Relaxed point defects in Ti2C (Fd-3m)

Each is one defect in a periodic cell, named by the atoms that it adds and removes. Nearby atoms may have rearranged, and its site needn't be the most stable one. Unless it was free, the lattice is the bulk crystal's, which may come from another functional.

One interstitial C atom (C33Ti64), relaxed in r2SCAN with the lattice free:
97
Lattice="-8.6177 -0.0088 8.6177 0.0088 8.6177 8.6177 -17.2266 17.2267 17.2266" pbc="T T T"
C -2.152 2.15 4.301
Ti -4.256 2.093 4.36
C -4.307 2.148 6.457
Ti -6.467 2.217 6.526
Ti -4.349 4.243 6.506
C -6.437 4.324 6.455
Ti -2.086 6.506 6.506
Ti -8.544 2.075 8.603
Ti -6.387 4.259 8.568
Ti -2.102 8.544 8.568
Ti -4.245 6.402 8.664
Ti -8.554 8.668 10.713
Ti -6.511 10.711 10.713
C -8.613 2.143 10.763
Ti -10.71 2.198 10.814
Ti -8.668 4.241 10.814
Ti -6.399 6.507 10.816
C -4.298 6.455 10.764
C -6.452 8.609 10.763
Ti -4.351 8.556 10.816
Ti -10.712 4.242 12.864
C -8.611 4.3 12.918
C -6.452 6.454 12.918
Ti -6.393 8.55 12.859
C -4.297 8.609 12.918
C -10.785 10.763 12.894
Ti -8.677 10.834 12.924
Ti -8.554 6.404 12.977
Ti -10.835 8.65 12.959
Ti -12.872 10.712 12.975
Ti -12.872 8.666 15.021
Ti -10.755 10.692 15.002
Ti -8.536 12.912 15.002
C -8.609 6.455 15.075
C -10.785 8.585 15.072
Ti -8.677 8.615 15.143
Ti -15.023 10.817 15.126
C -12.915 10.761 15.07
C -8.607 10.763 15.072
Ti -12.966 12.859 15.125
Ti -10.702 15.123 15.125
C -15.07 10.759 17.226
Ti -12.966 10.816 17.168
Ti -15.016 12.86 17.169
C -12.916 12.918 17.227
C -10.761 15.073 17.227
Ti -8.659 15.123 17.168
C -17.224 17.203 17.242
C -8.602 17.227 17.226
Ti -15.128 8.658 17.28
Ti -17.17 10.701 17.274
Ti -10.82 12.976 17.285
Ti -12.862 15.019 17.28
Ti -15.111 17.267 17.292
Ti -12.862 12.971 19.328
Ti -10.814 15.019 19.328
Ti -17.173 17.284 19.329
Ti -15.127 19.33 19.329
Ti -19.322 10.806 19.424
C -17.227 10.757 19.382
Ti -17.276 12.852 19.424
C -10.761 12.918 19.382
Ti -15.015 15.125 19.434
C -12.915 15.071 19.381
C -15.072 17.229 19.385
Ti -12.968 17.172 19.434
Ti -19.338 12.868 21.462
C -17.224 12.933 21.512
C -15.072 15.076 21.538
Ti -12.968 15.125 21.481
Ti -15.017 17.174 21.483
C -12.919 17.229 21.538
Ti -17.278 19.435 21.48
Ti -15.111 12.983 21.576
Ti -17.173 15.02 21.593
Ti -19.432 17.276 21.585
Ti -15.127 15.02 23.639
Ti -21.483 17.277 23.629
Ti -19.426 19.318 23.627
Ti -17.162 21.583 23.627
C -17.222 15.063 23.688
C -19.378 17.218 23.686
Ti -17.278 17.171 23.744
C -15.062 21.535 23.686
Ti -19.321 17.164 25.786
Ti -21.576 19.424 25.779
C -21.521 21.524 25.833
C -19.367 23.678 25.833
Ti -17.267 23.733 25.779
C -23.664 19.372 25.859
Ti -19.422 21.579 25.888
Ti -21.472 21.582 27.937
Ti -19.425 23.628 27.937
C -19.367 21.524 27.987
Ti -21.577 23.734 30.091
Ti -23.737 21.58 30.203
Ti -23.738 23.631 32.246
